Relaxed structures: AgMg(110) on ThO2(111) (fluorite structure)

The metal film is strained to fit the substrate, and the learned potential PET-MAD placed it. DFT then relaxed the substrate's upper half and the film's two nearest planes, with the rest of the film rigid.

The interface (24 Ag, 24 Mg, 42 O and 21 Th atoms), relaxed in r2SCAN+rVV10:
111
Lattice="5.9258 3.4213 0 -3.9505 13.685 0 0 0 28.2755" pbc="T T F"
O -0.001 2.281 5.5
O 3.949 2.281 5.5
O 1.974 5.703 5.5
O -0.001 9.124 5.5
O 3.949 9.124 5.5
O -1.977 12.545 5.5
O 1.974 12.545 5.5
Th 1.973 1.142 6.263
Th -0.002 4.563 6.263
Th 3.948 4.563 6.263
Th -1.977 7.984 6.263
Th 1.973 7.984 6.263
Th -0.002 11.405 6.263
Th 1.973 14.827 6.263
O 1.974 3.421 7.082
O 5.925 3.421 7.082
O -0.001 6.842 7.082
O 3.949 6.842 7.082
O -1.977 10.264 7.082
O 1.974 10.264 7.082
O -0.001 13.685 7.082
O 1.975 1.14 8.637
O 0 4.561 8.637
O 3.95 4.561 8.637
O -1.975 7.982 8.637
O 1.975 7.982 8.637
O 0 11.404 8.637
O 1.975 14.825 8.637
Th 0 0 9.46
Th 1.975 3.421 9.46
Th 0 6.843 9.46
Th 3.95 6.843 9.46
Th -1.975 10.264 9.46
Th 1.975 10.264 9.46
Th 0 13.685 9.46
O 0.006 2.279 10.297
O 3.937 2.273 10.264
O 1.956 5.701 10.269
O 0 9.145 10.271
O 3.97 9.112 10.273
O -1.973 12.55 10.297
O 1.965 12.528 10.27
O 3.867 6.83 11.85
O 0.027 6.893 11.85
O -2.027 10.198 11.849
O 2.033 10.261 11.849
O 5.845 3.375 11.862
O 2.058 3.472 11.867
O 0.086 13.732 11.867
Th 0.007 2.273 12.642
Th 3.979 9.093 12.646
Th -0.011 9.163 12.645
Th -1.976 12.554 12.642
Th 3.927 2.268 12.701
Th 1.94 5.705 12.675
Th 1.962 12.513 12.676
O 1.956 1.129 13.18
O 0.002 4.523 13.219
O -0.03 11.424 13.216
O 3.944 4.666 13.578
O -1.872 7.872 13.583
O 1.93 8.132 13.589
O 2.061 14.771 13.576
Mg 3.926 4.892 15.598
Mg -1.496 7.503 15.571
Mg 1.789 8.656 15.574
Mg 2.237 14.652 15.597
Ag 0.677 0.4 16.032
Mg 1.047 3.211 16.039
Mg -0.656 13.006 16.043
Ag 1.162 5.98 16.11
Ag 4.468 7.942 16.061
Ag -0.78 10.181 16.055
Ag 1.797 11.718 16.106
Ag 3.614 2.102 16.157
Ag 0.169 8.071 18.019
Ag 3.111 9.818 18.016
Ag -0.589 2.365 18.113
Ag -2.213 12.014 18.112
Mg 5.133 2.98 18.222
Ag 2.548 4.138 18.188
Mg 2.796 6.976 18.153
Mg -2.45 9.219 18.15
Ag 0.897 13.848 18.189
Mg 2.112 1.234 18.292
Mg -0.175 5.234 18.333
Mg 0.48 10.939 18.331
Ag 0.656 0.394 20.447
Ag 3.619 2.105 20.447
Mg 0.985 3.245 20.447
Mg 3.948 4.956 20.447
Ag 1.314 6.096 20.447
Mg -1.32 7.237 20.447
Ag 4.277 7.807 20.447
Mg 1.643 8.947 20.447
Ag -0.99 10.088 20.447
Ag 1.973 11.798 20.447
Mg -0.661 12.939 20.447
Mg 2.302 14.649 20.447
Mg 2.137 1.249 22.771
Ag -0.496 2.39 22.771
Mg 5.1 2.96 22.771
Ag 2.466 4.101 22.771
Mg -0.167 5.241 22.771
Mg 2.796 6.952 22.771
Ag 0.162 8.092 22.771
Mg -2.472 9.232 22.771
Ag 3.125 9.803 22.771
Mg 0.491 10.943 22.771
Ag -2.143 12.083 22.771
Ag 0.82 13.794 22.771

The strained film alone (24 Ag and 24 Mg atoms), relaxed in r2SCAN+rVV10:
48
Lattice="5.9258 3.4213 0 -3.9505 13.685 0 0 0 28.2755" pbc="T T F"
Mg 1.023 3.175 15.829
Mg 3.91 5.032 15.844
Mg -1.361 7.297 15.841
Mg 1.674 8.881 15.842
Mg -0.702 13.006 15.829
Mg 2.349 14.577 15.844
Ag 0.547 0.33 16.049
Ag 3.722 2.164 16.045
Ag 1.23 6.025 16.047
Ag 4.381 7.859 16.043
Ag -0.894 10.151 16.043
Ag 1.87 11.76 16.048
Mg 2.139 1.25 18.187
Ag -0.489 2.391 18.169
Ag 2.463 4.097 18.163
Mg 2.8 6.951 18.187
Ag 0.165 8.089 18.159
Mg -2.47 9.236 18.187
Ag 3.125 9.806 18.157
Ag -2.138 12.088 18.169
Ag 0.816 13.793 18.164
Mg 5.098 2.959 18.261
Mg -0.168 5.242 18.255
Mg 0.493 10.941 18.255
Ag 0.656 0.394 20.447
Ag 3.619 2.105 20.447
Mg 0.985 3.245 20.447
Mg 3.948 4.956 20.447
Ag 1.314 6.096 20.447
Mg -1.32 7.237 20.447
Ag 4.277 7.807 20.447
Mg 1.643 8.947 20.447
Ag -0.99 10.088 20.447
Ag 1.973 11.798 20.447
Mg -0.661 12.939 20.447
Mg 2.302 14.649 20.447
Mg 2.137 1.249 22.771
Ag -0.496 2.39 22.771
Mg 5.1 2.96 22.771
Ag 2.466 4.101 22.771
Mg -0.167 5.241 22.771
Mg 2.796 6.952 22.771
Ag 0.162 8.092 22.771
Mg -2.472 9.232 22.771
Ag 3.125 9.803 22.771
Mg 0.491 10.943 22.771
Ag -2.143 12.083 22.771
Ag 0.82 13.794 22.771

The substrate's slab alone (42 O and 21 Th atoms), relaxed in r2SCAN+rVV10:
63
Lattice="5.9258 3.4213 0 -3.9505 13.685 0 0 0 28.2755" pbc="T T F"
O -0.001 2.281 5.5
O 3.949 2.281 5.5
O 1.974 5.703 5.5
O -0.001 9.124 5.5
O 3.949 9.124 5.5
O -1.977 12.545 5.5
O 1.974 12.545 5.5
Th 1.973 1.142 6.263
Th -0.002 4.563 6.263
Th 3.948 4.563 6.263
Th -1.977 7.984 6.263
Th 1.973 7.984 6.263
Th -0.002 11.405 6.263
Th 1.973 14.827 6.263
O 1.974 3.421 7.082
O 5.925 3.421 7.082
O -0.001 6.842 7.082
O 3.949 6.842 7.082
O -1.977 10.264 7.082
O 1.974 10.264 7.082
O -0.001 13.685 7.082
O 1.975 1.14 8.637
O 0 4.561 8.637
O 3.95 4.561 8.637
O -1.975 7.982 8.637
O 1.975 7.982 8.637
O 0 11.404 8.637
O 1.975 14.825 8.637
Th 0 0 9.46
Th 1.975 3.421 9.46
Th 0 6.843 9.46
Th 3.95 6.843 9.46
Th -1.975 10.264 9.46
Th 1.975 10.264 9.46
Th 0 13.685 9.46
O 0 2.28 10.284
O 3.951 2.281 10.284
O 1.976 5.702 10.284
O 0 9.123 10.284
O 3.951 9.123 10.284
O -1.975 12.544 10.284
O 1.976 12.544 10.284
O 0.001 0.001 11.839
O 1.976 3.422 11.839
O 0.001 6.843 11.839
O 3.951 6.843 11.839
O -1.974 10.264 11.839
O 1.976 10.264 11.839
O 0.001 13.686 11.839
Th 0 2.282 12.657
Th 3.951 2.282 12.657
Th 1.975 5.703 12.657
Th 0 9.124 12.657
Th 3.951 9.124 12.657
Th -1.975 12.545 12.657
Th 1.976 12.545 12.657
O 1.976 1.141 13.42
O 0.001 4.563 13.42
O 3.952 4.563 13.42
O -1.974 7.984 13.42
O 1.976 7.984 13.42
O 0.001 11.405 13.42
O 1.976 14.826 13.42

The strained film alone (24 Ag and 24 Mg atoms), relaxed in r2SCAN+rVV10:
48
Lattice="5.9258 3.4213 0 -3.9505 13.685 0 0 0 28.2755" pbc="T T F"
Mg 0.712 3.114 15.703
Mg 3.675 4.825 15.703
Mg -1.592 7.105 15.703
Mg 1.371 8.816 15.703
Mg -0.934 12.808 15.703
Mg 2.029 14.518 15.703
Ag 0.385 0.263 15.943
Ag 3.348 1.974 15.943
Ag 1.044 5.965 15.943
Ag 4.006 7.676 15.943
Ag -1.261 9.957 15.943
Ag 1.702 11.667 15.943
Ag 2.19 3.969 18.026
Ag 5.153 5.679 18.026
Ag -0.114 7.96 18.026
Ag 2.849 9.671 18.026
Ag -2.419 11.952 18.026
Ag 0.544 13.662 18.026
Mg 1.863 1.119 18.114
Mg 4.826 2.829 18.114
Mg -0.441 5.11 18.114
Mg 2.522 6.821 18.114
Mg 0.217 10.812 18.114
Mg 3.18 12.523 18.114
Ag 0.379 0.263 20.348
Ag 3.342 1.973 20.348
Mg 0.709 3.114 20.348
Mg 3.672 4.824 20.348
Ag 1.038 5.965 20.348
Mg -1.596 7.105 20.348
Ag 4.001 7.676 20.348
Mg 1.367 8.816 20.348
Ag -1.267 9.956 20.348
Ag 1.696 11.667 20.348
Mg -0.937 12.807 20.348
Mg 2.026 14.518 20.348
Mg 1.861 1.118 22.672
Mg 4.824 2.829 22.672
Ag 2.19 3.969 22.672
Mg -0.444 5.11 22.672
Ag 5.153 5.68 22.672
Mg 2.519 6.82 22.672
Ag -0.114 7.961 22.672
Ag 2.848 9.671 22.672
Mg 0.215 10.812 22.672
Ag -2.419 11.952 22.672
Mg 3.178 12.522 22.672
Ag 0.544 13.663 22.672
